Relaxed structures: Mg2Cd3Se5

Biaxial strain was applied to Mg2Cd3Se5 in the (001) plane. Positive strain is tensile. The atoms and the rest of the lattice relaxed, so that the only stress is the imposed one.

Mg2Cd3Se5 (I-4m2), relaxed in r2SCAN+rVV10 (our DFT code):
{"group": "I-4m2", "cell": {"a": 4.274, "c": 30.016}, "sites": [["Cd", "2a", 0, 0, 0], ["Cd", "4e", 0, 0, 0.1985], ["Mg", "4e", 0, 0, 0.4008], ["Se", "2c", 0, 0.5, 0.25], ["Se", "4f", 0, 0.5, 0.0518], ["Se", "4f", 0, 0.5, 0.6466]]}

Mg2Cd3Se5 (I-4m2), relaxed in PBEsol+D3 (SIESTA):
{"group": "I-4m2", "cell": {"a": 4.251, "c": 29.767}, "sites": [["Cd", "2a", 0, 0, 0], ["Cd", "4e", 0, 0, 0.1989], ["Mg", "4e", 0, 0, 0.4005], ["Se", "2c", 0, 0.5, 0.25], ["Se", "4f", 0, 0.5, 0.0516], ["Se", "4f", 0, 0.5, 0.6473]]}

Mg2Cd3Se5 (I-4m2), -0.5% biaxial strain in the (001) plane, relaxed in r2SCAN (our DFT code):
{"group": "I-4m2", "cell": {"a": 4.271, "c": 30.377}, "sites": [["Cd", "2a", 0, 0, 0], ["Cd", "4e", 0, 0, 0.1984], ["Mg", "4e", 0, 0, 0.4008], ["Se", "2c", 0, 0.5, 0.25], ["Se", "4f", 0, 0.5, 0.0518], ["Se", "4f", 0, 0.5, 0.6466]]}

Mg2Cd3Se5 (I-4m2), -0.5% biaxial strain in the (001) plane, relaxed in PBEsol (our DFT code):
{"group": "I-4m2", "cell": {"a": 4.251, "c": 30.144}, "sites": [["Cd", "2b", 0, 0, 0.5], ["Cd", "4e", 0, 0, 0.3012], ["Mg", "4e", 0, 0, 0.0994], ["Se", "2d", 0, 0.5, 0.75], ["Se", "4f", 0, 0.5, 0.1473], ["Se", "4f", 0, 0.5, 0.5514]]}

Mg2Cd3Se5 (I-4m2), -0.5% biaxial strain in the (001) plane, relaxed in r2SCAN+rVV10 (our DFT code):
{"group": "I-4m2", "cell": {"a": 4.253, "c": 30.24}, "sites": [["Cd", "2a", 0, 0, 0], ["Cd", "4e", 0, 0, 0.1985], ["Mg", "4e", 0, 0, 0.4008], ["Se", "2c", 0, 0.5, 0.25], ["Se", "4f", 0, 0.5, 0.0518], ["Se", "4f", 0, 0.5, 0.6467]]}

Mg2Cd3Se5 (I-4m2), -0.5% biaxial strain in the (001) plane, relaxed in PBEsol+D3 (SIESTA):
{"group": "I-4m2", "cell": {"a": 4.23, "c": 30.003}, "sites": [["Cd", "2a", 0, 0, 0], ["Cd", "4e", 0, 0, 0.1989], ["Mg", "4e", 0, 0, 0.4005], ["Se", "2c", 0, 0.5, 0.25], ["Se", "4f", 0, 0.5, 0.0516], ["Se", "4f", 0, 0.5, 0.6474]]}

Mg2Cd3Se5 (I-4m2), +0.5% biaxial strain in the (001) plane, relaxed in r2SCAN (our DFT code):
{"group": "I-4m2", "cell": {"a": 4.314, "c": 29.939}, "sites": [["Cd", "2a", 0, 0, 0], ["Cd", "4e", 0, 0, 0.1984], ["Mg", "4e", 0, 0, 0.4008], ["Se", "2c", 0, 0.5, 0.25], ["Se", "4f", 0, 0.5, 0.0519], ["Se", "4f", 0, 0.5, 0.6465]]}

Mg2Cd3Se5 (I-4m2), +0.5% biaxial strain in the (001) plane, relaxed in PBEsol (our DFT code):
{"group": "I-4m2", "cell": {"a": 4.293, "c": 29.702}, "sites": [["Cd", "2a", 0, 0, 0], ["Cd", "4e", 0, 0, 0.1987], ["Mg", "4e", 0, 0, 0.4006], ["Se", "2c", 0, 0.5, 0.25], ["Se", "4f", 0, 0.5, 0.0515], ["Se", "4f", 0, 0.5, 0.6472]]}

Mg2Cd3Se5 (I-4m2), +0.5% biaxial strain in the (001) plane, relaxed in r2SCAN+rVV10 (our DFT code):
{"group": "I-4m2", "cell": {"a": 4.295, "c": 29.788}, "sites": [["Cd", "2a", 0, 0, 0], ["Cd", "4e", 0, 0, 0.1984], ["Mg", "4e", 0, 0, 0.4008], ["Se", "2c", 0, 0.5, 0.25], ["Se", "4f", 0, 0.5, 0.0519], ["Se", "4f", 0, 0.5, 0.6466]]}

Mg2Cd3Se5 (I-4m2), +0.5% biaxial strain in the (001) plane, relaxed in PBEsol+D3 (SIESTA):
{"group": "I-4m2", "cell": {"a": 4.273, "c": 29.53}, "sites": [["Cd", "2a", 0, 0, 0], ["Cd", "4e", 0, 0, 0.1989], ["Mg", "4e", 0, 0, 0.4005], ["Se", "2c", 0, 0.5, 0.25], ["Se", "4f", 0, 0.5, 0.0516], ["Se", "4f", 0, 0.5, 0.6473]]}

Mg2Cd3Se5 (I-4m2), +1% biaxial strain in the (001) plane, relaxed in r2SCAN (our DFT code):
{"group": "I-4m2", "cell": {"a": 4.336, "c": 29.715}, "sites": [["Cd", "2a", 0, 0, 0], ["Cd", "4e", 0, 0, 0.1984], ["Mg", "4e", 0, 0, 0.4008], ["Se", "2c", 0, 0.5, 0.25], ["Se", "4f", 0, 0.5, 0.0519], ["Se", "4f", 0, 0.5, 0.6465]]}

Mg2Cd3Se5 (I-4m2), +1% biaxial strain in the (001) plane, relaxed in PBEsol (our DFT code):
{"group": "I-4m2", "cell": {"a": 4.315, "c": 29.475}, "sites": [["Cd", "2a", 0, 0, 0], ["Cd", "4e", 0, 0, 0.1987], ["Mg", "4e", 0, 0, 0.4007], ["Se", "2c", 0, 0.5, 0.25], ["Se", "4f", 0, 0.5, 0.0515], ["Se", "4f", 0, 0.5, 0.6472]]}

Mg2Cd3Se5 (I-4m2), +1% biaxial strain in the (001) plane, relaxed in r2SCAN+rVV10 (our DFT code):
{"group": "I-4m2", "cell": {"a": 4.317, "c": 29.557}, "sites": [["Cd", "2a", 0, 0, 0], ["Cd", "4e", 0, 0, 0.1984], ["Mg", "4e", 0, 0, 0.4008], ["Se", "2c", 0, 0.5, 0.25], ["Se", "4f", 0, 0.5, 0.0519], ["Se", "4f", 0, 0.5, 0.6465]]}

Mg2Cd3Se5 (I-4m2), +1% biaxial strain in the (001) plane, relaxed in PBEsol+D3 (SIESTA):
{"group": "I-4m2", "cell": {"a": 4.294, "c": 29.285}, "sites": [["Cd", "2b", 0, 0, 0.5], ["Cd", "4e", 0, 0, 0.3012], ["Mg", "4e", 0, 0, 0.0994], ["Se", "2d", 0, 0.5, 0.75], ["Se", "4f", 0, 0.5, 0.1472], ["Se", "4f", 0, 0.5, 0.5517]]}

Mg2Cd3Se5 (I-4m2), +1% biaxial strain in the (001) plane, other dimensions held, relaxed in r2SCAN (our DFT code):
{"group": "I-4m2", "cell": {"a": 4.336, "c": 30.161}, "sites": [["Cd", "2a", 0, 0, 0], ["Cd", "4e", 0, 0, 0.1985], ["Mg", "4e", 0, 0, 0.4008], ["Se", "2c", 0, 0.5, 0.25], ["Se", "4f", 0, 0.5, 0.0518], ["Se", "4f", 0, 0.5, 0.6467]]}

Mg2Cd3Se5 (I-4m2), +1% biaxial strain in the (001) plane, other dimensions held, relaxed in PBEsol (our DFT code):
{"group": "I-4m2", "cell": {"a": 4.315, "c": 29.925}, "sites": [["Cd", "2a", 0, 0, 0], ["Cd", "4e", 0, 0, 0.1988], ["Mg", "4e", 0, 0, 0.4006], ["Se", "2c", 0, 0.5, 0.25], ["Se", "4f", 0, 0.5, 0.0514], ["Se", "4f", 0, 0.5, 0.6474]]}

Mg2Cd3Se5 (I-4m2), +1% biaxial strain in the (001) plane, other dimensions held, relaxed in r2SCAN+rVV10 (our DFT code):
{"group": "I-4m2", "cell": {"a": 4.317, "c": 30.016}, "sites": [["Cd", "2a", 0, 0, 0], ["Cd", "4e", 0, 0, 0.1985], ["Mg", "4e", 0, 0, 0.4007], ["Se", "2c", 0, 0.5, 0.25], ["Se", "4f", 0, 0.5, 0.0518], ["Se", "4f", 0, 0.5, 0.6467]]}

Mg2Cd3Se5 (I-4m2), +1% biaxial strain in the (001) plane, other dimensions held, relaxed in PBEsol+D3 (SIESTA):
{"group": "I-4m2", "cell": {"a": 4.294, "c": 29.769}, "sites": [["Cd", "2a", 0, 0, 0], ["Cd", "4e", 0, 0, 0.1989], ["Mg", "4e", 0, 0, 0.4005], ["Se", "2c", 0, 0.5, 0.25], ["Se", "4f", 0, 0.5, 0.0515], ["Se", "4f", 0, 0.5, 0.6474]]}
